Relaxed structures from a DFT study of the etch step (*Ge)GeCl3 + *Ge-Cl → *Ge-*Ge + GeCl4(g), where the two that stay were already bonded before the step (GeCl4 leaving, with a neighbour's Cl; once the site has reacted with 2 HCl) on Ge(100)-(2×1), with one Cl on each dimer atom

They can include metastable forms and reference structures, such as a clean host or a free molecule. Learned potentials proposed many of the starting structures, and made any amorphous part.

A slab (Cl6Ge55H18), relaxed in r2SCAN+rVV10 with the first 32 atoms held:
79
Lattice="11.3135 0 0 0 11.3135 0 0 0 27.5" pbc="T T F"
H 3.676 0.848 6.005
H 9.331 0.846 6
H 4.809 1.98 6.005
H 10.467 1.982 6
H 0.846 3.674 6
H 6.505 3.676 6.005
H 1.982 4.811 6
H 7.637 4.809 6.005
H 3.674 6.503 6
H 9.333 6.505 6.005
H 4.811 7.639 6
H 10.465 7.637 6.005
H 0.848 9.333 6.005
H 6.503 9.331 6
H 1.98 10.465 6.005
H 7.639 10.467 6
Ge 2.828 0 6.937
Ge 8.485 0 6.937
Ge 0 2.828 6.937
Ge 5.657 2.828 6.937
Ge 2.828 5.657 6.937
Ge 8.485 5.657 6.937
Ge 0 8.485 6.937
Ge 5.657 8.485 6.937
Ge 1.414 1.414 8.351
Ge 7.071 1.414 8.351
Ge 4.243 4.243 8.351
Ge 9.899 4.243 8.351
Ge 1.414 7.071 8.351
Ge 7.071 7.071 8.351
Ge 4.243 9.899 8.351
Ge 9.899 9.899 8.351
Ge 11.292 0.024 9.749
Ge 8.478 8.493 9.75
Ge 2.816 2.842 9.754
Ge 8.487 2.815 9.768
Ge 0.013 5.637 9.77
Ge 5.624 5.686 9.755
Ge 2.854 8.464 9.757
Ge 5.682 11.302 9.759
Ge 4.259 1.428 11.109
Ge 7.025 4.24 11.11
Ge 9.872 7.053 11.124
Ge 1.4 9.891 11.079
Ge 9.904 1.419 11.231
Ge 1.433 4.24 11.228
Ge 4.229 7.06 11.247
Ge 7.104 9.905 11.212
Ge 2.825 0 12.45
Ge 8.427 5.64 12.503
Ge 11.312 8.482 12.47
Ge 5.616 2.85 12.564
Ge 5.699 8.494 12.637
Ge 0.006 2.834 12.672
Ge 2.883 5.572 12.705
Ge 8.531 11.295 12.684
Ge 1.388 7.09 13.931
Ge 4.228 9.953 13.939
Ge 1.465 1.367 14.037
Ge 7.066 1.461 13.969
Ge 9.852 4.317 13.977
Ge 7.189 7.117 14.009
Ge 10.048 9.885 14.05
Ge 4.564 4.495 14.223
Ge 3.533 2.395 14.734
H 6.366 6.298 15.012
Ge 5.165 0.529 15.172
Ge 10.83 6.189 15.225
Ge 2.416 8.914 15.172
Ge 8.325 3.014 15.34
Ge 9.081 8.012 15.256
Ge 0.682 10.718 15.307
H 7.44 3.87 16.252
Cl 9.548 1.778 16.627
Cl 3.036 8.296 17.144
Cl 0.016 5.6 17.243
Cl 5.466 0.206 17.286
Cl 8.503 8.468 17.284
Cl 0.476 10.948 17.443

A slab (Cl6Ge55H18), relaxed in r2SCAN+rVV10 with the first 32 atoms held:
79
Lattice="11.3135 0 0 0 11.3135 0 0 0 27.5" pbc="T T F"
H 3.676 0.848 6.005
H 9.331 0.846 6
H 4.809 1.98 6.005
H 10.467 1.982 6
H 0.846 3.674 6
H 6.505 3.676 6.005
H 1.982 4.811 6
H 7.637 4.809 6.005
H 3.674 6.503 6
H 9.333 6.505 6.005
H 4.811 7.639 6
H 10.465 7.637 6.005
H 0.848 9.333 6.005
H 6.503 9.331 6
H 1.98 10.465 6.005
H 7.639 10.467 6
Ge 2.828 0 6.937
Ge 8.485 0 6.937
Ge 0 2.828 6.937
Ge 5.657 2.828 6.937
Ge 2.828 5.657 6.937
Ge 8.485 5.657 6.937
Ge 0 8.485 6.937
Ge 5.657 8.485 6.937
Ge 1.414 1.414 8.351
Ge 7.071 1.414 8.351
Ge 4.243 4.243 8.351
Ge 9.899 4.243 8.351
Ge 1.414 7.071 8.351
Ge 7.071 7.071 8.351
Ge 4.243 9.899 8.351
Ge 9.899 9.899 8.351
Ge 5.63 5.683 9.749
Ge 11.294 0.018 9.76
Ge 2.817 2.844 9.751
Ge 8.51 2.803 9.767
Ge 0 5.653 9.758
Ge 2.845 8.463 9.77
Ge 8.472 8.499 9.751
Ge 5.687 11.296 9.754
Ge 4.248 1.414 11.096
Ge 7.061 4.255 11.077
Ge 9.877 7.072 11.123
Ge 1.411 9.905 11.107
Ge 1.389 4.222 11.205
Ge 7.094 9.902 11.221
Ge 9.906 1.404 11.26
Ge 4.251 7.063 11.254
Ge 2.833 0.014 12.474
Ge 5.684 2.853 12.488
Ge 8.448 5.642 12.487
Ge 11.298 8.501 12.486
Ge 0.029 2.813 12.705
Ge 2.811 5.616 12.678
Ge 5.677 8.518 12.666
Ge 8.485 11.303 12.711
Ge 3.914 3.768 13.879
Ge 1.601 1.437 14.05
Ge 6.971 1.444 14.003
Ge 9.844 4.296 13.973
Ge 1.348 7.109 13.979
Ge 7.128 7.053 13.986
Ge 4.231 10.003 13.983
Ge 9.993 9.871 14.075
H 6.256 6.146 14.881
Ge 10.79 6.164 15.242
Ge 2.39 8.959 15.174
Ge 5.052 0.607 15.296
Ge 8.284 3.008 15.313
Ge 9.015 7.961 15.278
Ge 0.654 10.781 15.284
Ge 3.241 2.39 15.79
H 7.405 3.911 16.192
Cl 9.495 1.812 16.646
Cl 2.982 8.342 17.157
Cl 5.821 11.231 17.21
Cl 11.294 5.582 17.257
Cl 8.482 8.389 17.319
Cl 0.482 11.016 17.425
